Relaxed point defects in Sc4Hf3O12 (P-1)

Each is one defect in a periodic cell, named by the atoms that it adds and removes. Nearby atoms may have rearranged, and its site needn't be the most stable one. Unless it was free, the lattice is the bulk crystal's, which may come from another functional.

One interstitial Li atom (Hf18LiO72Sc24, atomic moments summing to 0.7 μB), loosely relaxed in r2SCAN:
115
Lattice="-7.1892 6.068 -0.0024 1.984 2.3596 -11.8184 -4.0895 -12.127 0.0025" pbc="T T T"
O -2.861 -8.797 -11.412
O -7.837 -1.287 -11.379
O -4.942 3.35 -11.407
O -2.722 4.763 -11.387
O -3.891 -2.729 -11.314
O -1.721 -1.262 -11.349
Sc 0.336 -1.897 -11.184
Sc -0.668 4.146 -11.181
Sc -5.795 -1.882 -11.132
O -5.911 -4.528 -10.797
O -6.978 1.644 -10.796
O -0.803 1.578 -10.758
Hf -3.859 -4.781 -10.692
Hf -4.907 1.319 -10.71
Hf 1.228 1.28 -10.744
O -5.558 5.52 -9.952
O -3.412 -6.592 -9.915
O -4.54 -0.516 -9.9
Sc -1.709 -7.82 -9.696
Sc -3.832 4.302 -9.725
Sc -2.797 -1.723 -9.648
O -8.653 -3.862 -9.498
O -3.448 2.246 -9.522
O -2.49 -3.871 -9.335
O -0.296 -2.232 -9.189
O -1.175 3.786 -9.177
O -6.334 -2.372 -9.131
Hf -6.773 -4.373 -8.99
Hf -7.692 1.846 -8.897
Hf -1.57 1.823 -8.858
O -7.892 -0.227 -8.554
O -7.03 -6.34 -8.53
O -5.704 1.498 -8.519
O -4.776 -4.737 -8.38
O -1.955 -0.197 -8.438
O 0.388 1.305 -8.393
Sc -5.664 -0.575 -8.054
Sc -4.401 -6.842 -8.046
Sc -6.545 5.305 -8.048
O -2.601 -8.002 -7.785
O -4.771 4.171 -7.773
O -3.789 -2.004 -7.744
Li -5.441 -2.919 -7.34
Sc -3.233 -3.925 -7.087
O -7.44 -4.217 -6.995
Sc -9.599 -3.826 -7.002
O -2.344 2.083 -6.961
Sc -4.465 2.295 -6.992
O -1.164 -4.146 -6.934
Hf -7.646 -6.592 -6.584
Hf -2.575 -0.682 -6.562
Hf -8.5 -0.636 -6.575
O -5.608 -7.281 -6.381
O -3.25 -5.904 -6.378
O -6.568 -1.598 -6.432
O -0.492 -1.294 -6.377
O -4.381 0.219 -6.405
O -5.428 6.277 -6.311
O -4.913 -3.875 -5.605
O -3.92 -9.931 -5.454
O -2.617 -2.464 -5.464
O -8.788 -2.478 -5.424
O -5.908 2.207 -5.441
O -3.687 3.774 -5.425
Hf -1.668 3.062 -5.264
Hf -0.558 -3.037 -5.249
Hf -6.839 -3.247 -5.147
Sc -4.761 -5.895 -4.879
Sc -5.878 0.077 -4.895
O -1.897 0.358 -4.888
O -6.948 -5.533 -4.836
Sc 0.256 0.156 -4.773
O -7.982 0.266 -4.826
O -4.565 -7.78 -4.033
O -5.616 -1.83 -4.036
O -6.581 4.339 -4.033
Sc -3.823 -2.923 -3.796
Sc -4.801 3.119 -3.763
Sc -2.794 -8.974 -3.745
O -3.536 -4.988 -3.476
O -9.709 -5.006 -3.37
O -1.186 -3.509 -3.365
O -4.608 1.013 -3.387
O -2.318 2.576 -3.38
O -7.448 -3.494 -3.215
Hf -1.58 -5.509 -2.95
Hf -2.63 0.546 -2.969
Hf -7.737 -5.511 -2.892
O -2.897 -1.451 -2.659
O -7.975 -7.511 -2.607
O -9.11 -1.42 -2.607
O -0.69 0.152 -2.399
O -5.821 -5.897 -2.287
O -6.874 0.139 -2.313
Sc -5.564 -8.005 -2.127
Sc -6.555 -1.945 -2.103
Sc -7.589 4.107 -2.143
O -3.816 -9.214 -1.869
O -4.8 -3.153 -1.875
O -5.83 2.915 -1.893
O -2.394 -5.238 -1.082
Hf -10.565 -4.991 -1.131
Hf -4.43 -4.97 -1.062
O -3.377 0.757 -1.067
Hf -5.435 1.061 -1.141
O -8.514 -5.295 -1.026
Sc -8.64 -7.905 -0.658
Sc -3.522 -1.804 -0.655
Sc -9.684 -1.814 -0.637
O -1.475 -2.424 -0.456
O -6.457 5.087 -0.456
O -6.566 -8.511 -0.421
O -4.383 -7.022 -0.378
O -7.624 -2.409 -0.409
O -5.413 -0.967 -0.432

One interstitial Li atom (Hf36LiO144Sc48, charge +1), relaxed in r2SCAN:
229
Lattice="-0.9508 -8.4246 11.82 8.2224 -12.133 0.004 9.2947 3.6995 11.8183" pbc="T T T"
O 7.48 -11.111 0.345
O 2.486 -3.641 0.438
O 4.386 -6.865 1.063
O 6.978 -8.973 1.858
Sc 8.759 -10.203 2.2
O 8.904 -12.296 2.344
O 3.929 -4.641 2.626
Hf 2.608 -0.575 2.942
Hf 3.61 -6.627 2.953
O 2.279 -2.582 3.343
O 5.612 -7.134 3.359
Sc 5.907 -9.221 3.761
Sc 4.825 -3.144 3.766
O 7.676 -10.375 4.039
O 6.598 -4.3 4.045
Sc 7.927 -12.269 4.81
Sc 6.914 -6.192 4.782
O 10.06 -12.528 4.86
O 2.869 -6.471 4.87
O 9.047 -6.469 4.884
Hf 8.853 -9.044 5.282
Hf 1.647 -2.991 5.255
O 10.878 -9.755 5.447
O 4.73 -9.734 5.43
O 3.676 -3.677 5.44
O 8.013 -14.31 5.478
O 6.989 -8.241 5.461
O 5.943 -2.177 5.475
O 6.448 -12.315 6.348
O 5.418 -6.252 6.328
O 4.379 -0.189 6.345
O 8.71 -10.821 6.396
O 1.509 -4.759 6.393
O 7.683 -4.758 6.377
Hf 4.592 -11.501 6.567
Hf 10.743 -11.523 6.57
Hf 3.558 -5.449 6.566
Hf 9.724 -5.441 6.574
O 2.325 -1.95 6.945
Sc 6.534 -14.356 7.015
Sc 5.508 -8.293 7.016
Sc 11.657 -8.304 7.027
O 3.37 -8.021 6.952
O 9.526 -8.031 6.965
Sc 4.467 -2.229 7.024
O 6.785 -16.25 7.787
O 5.795 -10.187 7.786
O 11.939 -10.197 7.787
O 4.766 -4.122 7.776
Sc 6.542 -5.289 8.049
Sc 7.57 -11.361 8.071
Sc 0.332 -5.271 8.062
Sc 5.496 0.771 8.051
O 7.822 -13.454 8.418
O 6.794 -7.378 8.409
O 12.937 -7.397 8.416
O 5.755 -1.318 8.421
O 3.96 -11.91 8.48
O 10.104 -11.921 8.488
O 0.627 -7.358 8.464
O 9.09 -5.853 8.481
O 2.948 -5.85 8.481
O 8.045 0.211 8.469
Hf 9.79 -13.935 8.86
Hf 2.629 -7.865 8.869
Hf 8.751 -7.873 8.88
Hf 7.725 -1.811 8.874
O 9.488 -15.933 9.172
O 2.311 -9.851 9.197
O 8.462 -9.865 9.207
O 14.627 -9.874 9.189
O 7.443 -3.799 9.193
O 4.54 -8.277 9.45
O 3.492 -2.213 9.449
O 5.558 -14.328 9.482
O 10.679 -8.286 9.457
O 9.657 -2.216 9.451
Sc 4.815 -10.384 9.697
Sc 10.953 -10.39 9.698
Sc 3.796 -4.316 9.686
Sc 9.935 -4.321 9.693
O 12.71 -11.579 9.94
O 5.53 -5.516 9.935
O 11.697 -5.519 9.939
O 7.482 -17.653 9.968
O 6.557 -11.606 9.956
Hf -0.184 -7.392 10.605
Hf 6.954 -13.447 10.738
O 14.115 -7.684 10.744
Hf 5.93 -7.353 10.713
Hf 12.065 -7.371 10.702
Hf 4.901 -1.285 10.699
Hf 11.054 -1.297 10.708
O 9.006 -13.79 10.77
O 1.853 -7.627 10.759
O 7.978 -7.646 10.762
O 6.955 -1.576 10.759
Sc 8.949 -16.187 11.162
Sc 7.849 -10.25 11.186
Sc 1.701 -10.246 11.177
Sc 14.002 -10.226 11.173
Sc 6.825 -4.173 11.176
Sc 12.984 -4.205 11.196
O 3.753 -10.851 11.384
O 9.902 -10.87 11.392
O 5.95 -9.397 11.395
O 12.097 -9.407 11.401
O 2.722 -4.759 11.379
O 8.88 -4.789 11.385
O 4.93 -3.328 11.391
O 11.087 -3.343 11.393
O 7.837 1.303 11.384
O 6.982 -15.513 11.481
Li 6.755 -17.525 11.823
O 8.674 -18.065 12.225
O 11.659 -13.518 12.243
O 10.604 -7.464 12.249
O 4.447 -7.45 12.247
O 9.584 -1.395 12.245
O 5.487 -13.537 12.276
O 7.697 -12.096 12.257
O 13.854 -12.055 12.252
O 6.654 -6.003 12.255
O 12.812 -6.034 12.262
Sc 2.55 -6.588 12.445
Sc 3.588 -12.67 12.466
Sc 9.755 -12.7 12.471
Sc 14.807 -6.738 12.482
Sc 8.709 -6.619 12.464
Sc 7.685 -0.542 12.455
Hf 11.691 -15.554 12.943
O 9.641 -15.241 12.901
Hf 4.48 -9.495 12.933
Hf 10.633 -9.508 12.941
Hf 16.802 -9.478 12.906
O 2.427 -9.213 12.878
O 8.579 -9.216 12.882
O 14.751 -9.135 12.874
Hf 9.604 -3.44 12.927
O 7.556 -3.147 12.878
Hf 5.473 -15.525 13.037
O 4.891 -11.334 13.704
O 11.047 -11.346 13.704
O 3.837 -5.273 13.701
O 10.003 -5.276 13.705
O 8.978 0.813 13.685
Sc 12.804 -12.535 13.946
Sc 5.598 -6.472 13.948
Sc 10.719 -0.408 13.944
Sc 6.648 -12.521 13.966
Sc 11.737 -6.477 13.955
O 13.078 -14.639 14.188
O 5.876 -8.576 14.189
O 12.041 -8.58 14.192
O 10.994 -2.516 14.19
O 6.906 -14.623 14.251
O 1.87 -6.978 14.415
O 8.091 -6.993 14.447
O 7.071 -0.928 14.433
O 9.129 -13.051 14.456
O 14.267 -6.992 14.473
Hf 8.854 -15.034 14.787
Hf 7.808 -8.982 14.766
Hf 13.967 -8.99 14.784
Hf 6.782 -2.919 14.76
O 8.568 -17.061 15.201
O 10.819 -15.529 15.228
O 7.488 -11.004 15.171
O 13.654 -11.004 15.157
O 3.616 -9.471 15.221
O 9.778 -9.474 15.219
O 15.935 -9.472 15.226
O 6.444 -4.939 15.159
O 12.585 -4.943 15.16
O 8.74 -3.415 15.232
Sc 11.044 -17.623 15.585
Sc 10.038 -11.563 15.59
Sc 16.186 -11.565 15.573
Sc 8.992 -5.504 15.591
O 11.818 -12.727 15.857
O 4.6 -6.669 15.851
O 10.768 -6.67 15.865
O 9.738 -0.606 15.855
Sc 12.1 -14.621 16.617
Sc 4.911 -8.559 16.614
Sc 11.067 -8.563 16.617
Sc 10.026 -2.5 16.625
O 14.231 -14.894 16.68
O 7.045 -8.836 16.686
O 13.209 -8.843 16.696
Hf 6.856 -11.401 17.083
Hf 13.014 -11.402 17.074
Hf 5.81 -5.351 17.066
Hf 11.976 -5.344 17.074
O 15.046 -12.105 17.249
O 12.177 -16.672 17.289
O 8.894 -12.095 17.267
O 11.154 -10.603 17.296
O 7.85 -6.035 17.263
O 10.116 -4.541 17.313
O 10.628 -14.677 18.174
O 12.879 -13.171 18.197
O 9.591 -8.615 18.165
O 5.688 -7.122 18.193
O 11.858 -7.116 18.201
O 8.545 -2.552 18.18
Hf 14.903 -13.881 18.362
Hf 7.727 -7.816 18.378
Sc 9.672 -10.658 18.847
O 7.537 -10.381 18.775
O 13.696 -10.397 18.785
O 6.487 -4.323 18.757
Sc 8.62 -4.6 18.859
O 9.983 -12.547 19.61
O 8.935 -6.493 19.595
Sc 11.762 -13.727 19.879
Sc 10.709 -7.648 19.875
O 10.967 -9.746 20.24
O 14.238 -14.289 20.263
Hf 13.951 -16.316 20.677
Hf 12.925 -10.217 20.698
O 12.713 -12.239 21.046
O 7.678 -4.595 21.208
Sc 14.997 -12.723 21.444
Sc 7.935 -6.696 21.494
O 9.692 -7.883 21.757
O 12.156 -10.004 22.583
O 14.132 -13.285 23.239
O 9.096 -5.68 23.184

One interstitial Ni atom (Hf18NiO72Sc24, charge +2, atomic moments summing to 2 μB), loosely relaxed in r2SCAN:
115
Lattice="-7.1892 6.068 -0.0024 1.984 2.3596 -11.8184 -4.0895 -12.127 0.0025" pbc="T T T"
O -2.841 -8.729 -11.503
O -3.892 -2.73 -11.359
O -1.672 -1.282 -11.386
O -7.899 -1.182 -11.436
O -4.92 3.346 -11.404
O -2.713 4.75 -11.385
Sc 0.371 -1.9 -11.167
Sc -5.779 -1.831 -11.208
Sc -0.766 3.98 -11.153
O -5.944 -4.503 -10.765
O -0.762 1.68 -10.769
Hf -4.863 1.318 -10.684
Hf 1.28 1.294 -10.734
O -6.917 1.642 -10.737
Hf -3.92 -4.685 -10.561
O -5.541 5.54 -9.957
O -3.301 -6.584 -9.95
O -4.503 -0.544 -9.939
Sc -2.729 -1.712 -9.674
Sc -3.809 4.331 -9.694
Sc -8.683 -1.783 -9.573
O -8.607 -3.871 -9.499
O -3.461 2.24 -9.469
O -2.467 -3.812 -9.369
O -6.488 -2.252 -9.248
O -0.243 -2.246 -9.184
O -1.234 3.802 -9.154
Hf -6.71 -4.287 -8.871
Hf -7.698 1.843 -8.848
Hf -1.552 1.809 -8.845
O -7.05 -6.27 -8.502
O -4.711 -4.766 -8.478
O -1.885 -0.203 -8.47
O -7.952 -0.196 -8.424
O -5.726 1.349 -8.432
O 0.41 1.323 -8.406
Sc -4.389 -6.866 -8.053
Sc -5.53 -0.751 -8.059
Sc -6.537 5.308 -8.044
O -2.618 -8.015 -7.78
O -3.75 -1.932 -7.79
O -4.768 4.142 -7.787
O -7.457 -4.118 -6.959
Sc -9.601 -3.842 -6.975
Sc -3.391 -3.814 -7.049
O -2.339 1.98 -6.961
Sc -4.471 2.252 -7.019
O -1.261 -4.092 -6.937
Hf -7.648 -6.651 -6.574
Hf -2.539 -0.627 -6.566
Hf -8.644 -0.623 -6.533
O -5.595 -7.347 -6.413
O -3.319 -5.873 -6.376
O -6.632 -1.342 -6.376
O -0.484 -1.292 -6.365
O -4.388 0.196 -6.363
O -5.416 6.263 -6.316
O -4.899 -3.886 -5.51
O -2.642 -2.399 -5.459
O -5.926 2.18 -5.464
O -3.683 3.718 -5.451
O -3.896 -9.946 -5.445
O -8.809 -2.404 -5.411
Hf -0.586 -3.064 -5.258
Hf -1.671 2.999 -5.294
Hf -6.757 -3.1 -5.249
O -6.947 -5.633 -4.866
O -7.975 0.396 -4.867
O -1.864 0.4 -4.887
Sc -4.804 -5.909 -4.849
Sc -5.844 0.124 -4.809
Sc 0.266 0.122 -4.774
O -4.598 -7.805 -4.042
O -5.547 -1.766 -4.041
O -6.563 4.308 -4.036
Sc -2.826 -8.952 -3.769
Sc -3.779 -2.932 -3.783
Sc -4.784 3.126 -3.768
O -3.536 -5.015 -3.418
O -1.24 -3.488 -3.354
O -4.589 1.026 -3.394
O -2.365 2.572 -3.404
O -9.693 -4.984 -3.345
O -7.355 -3.481 -3.322
Hf -7.693 -5.464 -2.954
Hf -1.573 -5.5 -2.981
Hf -2.618 0.532 -2.978
O -9.081 -1.426 -2.672
O -7.916 -7.499 -2.577
O -2.885 -1.446 -2.64
O -0.659 0.119 -2.454
O -6.854 0.137 -2.356
Sc -5.722 -7.969 -2.253
O -5.797 -5.881 -2.326
Sc -7.584 4.088 -2.152
Sc -6.506 -1.955 -2.133
O -3.915 -9.236 -1.873
O -4.776 -3.165 -1.87
O -5.81 2.92 -1.887
Hf -10.484 -5.066 -1.264
O -2.364 -5.372 -1.057
O -8.46 -5.249 -1.059
Hf -4.406 -4.988 -1.091
O -3.398 0.737 -1.09
Hf -5.452 1.058 -1.142
Sc -3.496 -1.794 -0.657
Sc -9.548 -1.604 -0.674
Sc -8.624 -7.919 -0.616
O -6.422 5.106 -0.468
O -6.505 -8.569 -0.388
O -7.601 -2.373 -0.441
O -1.453 -2.41 -0.439
O -5.394 -0.97 -0.422
O -4.373 -7.09 -0.318
Ni -4.599 -9.089 -0.002

One interstitial Ni atom (Hf18NiO72Sc24, charge +4), loosely relaxed in r2SCAN:
115
Lattice="-7.1892 6.068 -0.0024 1.984 2.3596 -11.8184 -4.0895 -12.127 0.0025" pbc="T T T"
O -2.872 -8.585 -11.608
O -8.029 -1.096 -11.481
O -3.848 -2.779 -11.369
O -1.678 -1.276 -11.401
O -4.914 3.35 -11.394
O -2.705 4.767 -11.399
Sc -5.69 -1.864 -11.217
Sc 0.358 -1.934 -11.166
Sc -0.822 3.914 -11.175
O -5.918 -4.538 -10.78
O -0.733 1.712 -10.774
Hf 1.268 1.227 -10.679
Hf -4.839 1.311 -10.671
O -6.894 1.688 -10.727
Hf -3.901 -4.674 -10.504
O -3.132 -6.568 -10.035
O -4.468 -0.562 -9.95
O -5.549 5.51 -9.944
Sc -2.667 -1.707 -9.654
Sc -3.802 4.316 -9.69
O -8.588 -3.864 -9.553
Sc -8.613 -1.775 -9.536
O -3.42 2.244 -9.506
O -2.466 -3.813 -9.318
O -6.475 -2.263 -9.305
O -0.29 -2.235 -9.176
O -1.207 3.816 -9.161
Hf -6.715 -4.319 -8.879
Hf -7.675 1.846 -8.833
Hf -1.542 1.816 -8.829
O -7.064 -6.279 -8.491
O -4.698 -4.831 -8.496
O -1.869 -0.189 -8.452
O -5.697 1.353 -8.451
O -7.889 -0.199 -8.426
O 0.441 1.319 -8.44
Sc -5.518 -0.752 -8.071
Sc -4.414 -6.903 -7.987
Sc -6.548 5.301 -8.023
O -2.601 -7.996 -7.807
O -3.746 -1.94 -7.792
O -4.782 4.132 -7.788
Sc -3.385 -3.824 -7.051
O -7.454 -4.096 -6.977
Sc -9.599 -3.839 -6.977
O -2.353 2.005 -6.978
Sc -4.483 2.252 -7
O -1.255 -4.152 -6.917
Hf -7.67 -6.673 -6.558
Hf -2.549 -0.635 -6.565
Hf -8.632 -0.588 -6.542
O -5.602 -7.368 -6.398
O -3.329 -5.891 -6.353
O -6.627 -1.343 -6.384
O -0.495 -1.292 -6.351
O -4.393 0.193 -6.368
O -5.422 6.268 -6.312
O -3.901 -9.939 -5.464
O -4.907 -3.902 -5.511
O -2.644 -2.412 -5.47
O -5.934 2.171 -5.457
O -8.818 -2.393 -5.422
O -3.701 3.709 -5.44
Hf -6.75 -3.088 -5.262
Hf -0.588 -3.069 -5.254
Hf -1.696 2.954 -5.282
O -1.884 0.45 -4.903
Sc -4.821 -5.922 -4.843
O -6.966 -5.663 -4.844
Sc -5.844 0.114 -4.826
Sc 0.245 0.121 -4.769
O -7.975 0.36 -4.846
O -4.63 -7.834 -4.011
O -5.548 -1.767 -4.036
O -6.581 4.305 -4.031
Sc -2.816 -8.927 -3.83
Sc -3.782 -2.934 -3.8
Sc -4.809 3.116 -3.753
O -3.579 -5.021 -3.381
O -1.267 -3.513 -3.367
O -4.632 1.011 -3.373
O -2.443 2.567 -3.398
O -9.721 -4.931 -3.326
O -7.357 -3.482 -3.33
Hf -1.597 -5.519 -2.992
Hf -2.654 0.519 -2.99
Hf -7.705 -5.442 -2.941
O -9.123 -1.45 -2.66
O -2.852 -1.467 -2.646
O -7.943 -7.498 -2.516
O -0.672 0.11 -2.504
Sc -5.806 -7.984 -2.284
O -5.83 -5.897 -2.271
O -6.909 0.121 -2.315
Sc -0.467 -1.995 -2.167
Sc -6.528 -1.951 -2.134
O -4.781 -3.143 -1.88
O -5.857 2.927 -1.873
O -4.101 -9.263 -1.784
Hf -10.514 -5.088 -1.318
Hf -5.49 1.053 -1.151
Hf -4.409 -4.928 -1.143
O -3.434 0.678 -1.096
O -2.408 -5.414 -1.047
O -8.498 -5.222 -1.04
Sc -3.497 -1.767 -0.657
Sc -8.725 -7.899 -0.603
Sc -9.506 -1.548 -0.645
O -6.478 5.144 -0.455
O -7.623 -2.402 -0.423
O -1.46 -2.425 -0.421
O -5.414 -0.985 -0.429
O -6.391 -8.666 -0.342
O -4.358 -7.245 -0.215
Ni -4.606 -9.094 0

One interstitial Ni atom (Hf18NiO72Sc24), loosely relaxed in r2SCAN:
115
Lattice="-7.1892 6.068 -0.0024 1.984 2.3596 -11.8184 -4.0895 -12.127 0.0025" pbc="T T T"
O -2.844 -8.801 -11.469
O -3.889 -2.731 -11.395
O -7.828 -1.28 -11.42
O -1.684 -1.296 -11.373
O -4.915 3.333 -11.406
O -2.715 4.791 -11.408
Sc -5.784 -1.886 -11.195
Sc 0.383 -1.884 -11.167
Sc -0.632 4.185 -11.202
O -5.911 -4.498 -10.752
Hf 1.279 1.289 -10.754
O -0.795 1.504 -10.757
O -6.957 1.578 -10.76
Hf -3.853 -4.772 -10.702
Hf -4.917 1.295 -10.722
O -3.415 -6.589 -9.919
O -4.514 -0.547 -9.941
O -5.485 5.526 -9.949
Sc -2.787 -1.764 -9.702
Sc -8.821 -1.732 -9.701
Sc -3.747 4.326 -9.703
O -8.597 -3.88 -9.506
O -2.442 -3.839 -9.464
O -3.541 2.216 -9.46
O -1.346 3.819 -9.257
O -6.447 -2.253 -9.22
O -0.187 -2.269 -9.178
Hf -6.697 -4.245 -8.875
Hf -1.663 1.699 -8.916
Hf -7.713 1.827 -8.873
Ni -3.817 -9.074 -8.587
O -1.954 -0.273 -8.485
O -7.971 -0.199 -8.469
O -6.958 -6.271 -8.447
O -4.708 -4.689 -8.44
O -5.749 1.33 -8.415
O 0.389 1.197 -8.324
Sc -5.543 -0.759 -8.063
Sc -4.534 -6.745 -8.044
Sc -6.477 5.252 -8.019
O -3.767 -1.953 -7.773
O -4.708 4.129 -7.78
O -2.551 -7.975 -7.743
Sc -3.435 -3.82 -7
O -2.34 1.917 -6.962
Sc -4.461 2.223 -7.02
O -7.412 -4.1 -6.934
O -1.3 -4.133 -6.947
Sc -9.527 -3.871 -6.867
Hf -8.656 -0.576 -6.562
Hf -2.534 -0.632 -6.561
Hf -7.612 -6.7 -6.537
O -5.596 -7.393 -6.369
O -6.642 -1.299 -6.363
O -0.488 -1.321 -6.37
O -3.359 -5.87 -6.347
O -4.388 0.182 -6.342
O -5.372 6.213 -6.259
O -5.938 2.177 -5.477
O -3.861 -9.978 -5.401
O -4.9 -3.888 -5.447
O -8.783 -2.373 -5.388
O -2.647 -2.402 -5.444
O -3.662 3.649 -5.441
Hf -0.61 -3.101 -5.253
Hf -1.639 2.95 -5.266
Hf -6.75 -3.064 -5.235
O -6.94 -5.673 -4.852
O -7.986 0.435 -4.858
O -1.854 0.401 -4.872
Sc -4.817 -5.935 -4.77
Sc -5.853 0.139 -4.786
Sc 0.281 0.111 -4.739
O -4.535 -7.829 -4.038
O -5.549 -1.751 -4.032
O -6.589 4.283 -4.04
Sc -3.773 -2.932 -3.755
Sc -4.807 3.137 -3.765
Sc -2.763 -8.979 -3.741
O -9.675 -5.008 -3.358
O -3.524 -5.022 -3.383
O -4.56 1.05 -3.399
O -2.272 2.567 -3.352
O -7.367 -3.491 -3.326
O -1.26 -3.484 -3.346
Hf -7.703 -5.506 -2.944
Hf -8.744 0.561 -2.935
Hf -2.599 0.551 -2.949
O -7.982 -7.504 -2.627
O -9.041 -1.424 -2.619
O -2.888 -1.433 -2.628
O -5.777 -5.909 -2.373
O -0.65 0.137 -2.436
O -6.816 0.155 -2.375
Sc -5.532 -8.014 -2.14
Sc -6.537 -1.949 -2.124
Sc -7.576 4.099 -2.143
O -3.781 -9.209 -1.883
O -4.793 -3.156 -1.878
O -5.827 2.907 -1.896
Hf -10.533 -4.992 -1.161
O -8.479 -5.31 -1.053
O -2.329 -5.283 -1.053
Hf -4.381 -4.997 -1.109
O -3.364 0.769 -1.057
Hf -5.418 1.074 -1.116
Sc -3.506 -1.826 -0.65
Sc -8.621 -7.864 -0.648
Sc -9.669 -1.801 -0.648
O -1.444 -2.44 -0.455
O -6.44 5.092 -0.477
O -6.562 -8.478 -0.432
O -4.37 -7.026 -0.43
O -7.606 -2.414 -0.446
O -5.403 -0.971 -0.428

One interstitial Ni atom (Hf18NiO72Sc24, charge -2), loosely relaxed in r2SCAN:
115
Lattice="-7.1892 6.068 -0.0024 1.984 2.3596 -11.8184 -4.0895 -12.127 0.0025" pbc="T T T"
O -2.843 -8.796 -11.385
O -1.677 -1.302 -11.373
O -7.842 -1.236 -11.404
O -4.922 3.339 -11.433
O -2.723 4.786 -11.4
O -3.913 -2.729 -11.309
Sc 0.365 -1.935 -11.197
Sc -5.787 -1.846 -11.21
Sc -0.662 4.163 -11.205
O -5.938 -4.532 -10.788
O -0.795 1.596 -10.782
Hf -3.876 -4.766 -10.686
Hf -4.887 1.308 -10.742
Hf 1.253 1.266 -10.708
O -6.93 1.603 -10.738
O -4.516 -0.522 -9.95
O -3.428 -6.621 -9.944
O -5.484 5.508 -9.942
Sc -1.691 -7.84 -9.744
Sc -2.771 -1.743 -9.693
Sc -3.752 4.309 -9.708
O -8.591 -3.894 -9.508
O -3.476 2.218 -9.529
O -2.46 -3.849 -9.409
O -6.412 -2.285 -9.256
O -0.203 -2.274 -9.197
O -1.269 3.775 -9.235
Hf -6.681 -4.27 -8.914
Hf -1.581 1.799 -8.908
Hf -7.717 1.808 -8.849
O -1.916 -0.193 -8.554
O -6.933 -6.321 -8.513
O -4.715 -4.736 -8.51
O -7.986 -0.232 -8.455
O -5.75 1.349 -8.389
O 0.395 1.258 -8.449
Sc -4.488 -6.848 -8.117
Sc -5.526 -0.777 -8.07
Sc -6.51 5.256 -8.058
O -2.651 -8.176 -7.871
O -3.722 -1.856 -7.778
O -4.712 4.144 -7.775
Sc -3.418 -3.773 -7.092
O -7.444 -4.305 -6.984
Sc -9.598 -3.951 -7.029
O -1.24 -3.831 -6.983
O -2.391 1.917 -6.978
Sc -4.565 2.268 -6.929
Hf -7.567 -6.62 -6.573
O -3.285 -6.017 -6.638
Hf -8.587 -0.967 -6.639
Hf -2.538 -0.437 -6.593
O -6.594 -1.614 -6.526
O -5.601 -7.4 -6.402
O -0.516 -1.13 -6.379
O -4.458 0.229 -6.326
O -5.39 6.208 -6.3
O -4.883 -3.938 -5.574
O -3.904 -9.945 -5.516
Ni -2.098 -5.02 -5.466
O -8.783 -2.657 -5.473
O -6.055 2.211 -5.393
O -3.694 3.682 -5.415
O -2.675 -2.025 -5.339
Hf -6.729 -3.265 -5.222
Hf -0.746 -2.918 -5.185
Hf -1.68 2.957 -5.223
Sc -4.546 -5.916 -4.895
O -7.839 -0.09 -4.87
O -1.855 0.6 -4.864
O -6.891 -5.594 -4.835
Sc 0.28 0.189 -4.791
Sc -5.823 0.072 -4.718
O -4.534 -7.822 -4.052
O -5.541 -1.852 -4.081
O -6.653 4.391 -3.993
Sc -3.664 -3.022 -3.832
Sc -4.913 3.166 -3.771
Sc -2.765 -8.98 -3.744
O -9.709 -4.983 -3.373
O -4.565 1.078 -3.393
O -7.393 -3.501 -3.286
O -2.279 2.619 -3.294
O -1.234 -3.445 -3.175
Hf -1.637 -5.479 -3.073
O -3.747 -5.088 -3.097
Hf -7.719 -5.515 -2.929
Hf -2.606 0.575 -2.935
O -9.081 -1.424 -2.655
O -8.091 -7.487 -2.644
O -2.867 -1.409 -2.598
O -6.816 0.153 -2.442
O -0.692 0.21 -2.351
Sc -6.522 -1.951 -2.17
Sc -5.514 -7.998 -2.105
O -5.935 -5.953 -2.139
Sc -7.608 4.161 -2.086
O -3.777 -9.187 -1.873
O -5.863 2.923 -1.881
O -4.798 -3.116 -1.841
Hf -5.455 1.075 -1.155
Hf -10.549 -4.956 -1.122
Hf -4.394 -4.99 -1.102
O -3.393 0.81 -1.07
O -2.326 -5.36 -1.046
O -8.521 -5.27 -1.047
Sc -8.646 -7.881 -0.658
Sc -3.52 -1.83 -0.662
Sc -9.65 -1.712 -0.673
O -7.605 -2.38 -0.461
O -5.404 -0.946 -0.452
O -6.574 -8.494 -0.434
O -4.368 -7.03 -0.367
O -1.46 -2.431 -0.401
O -6.452 5.108 -0.441
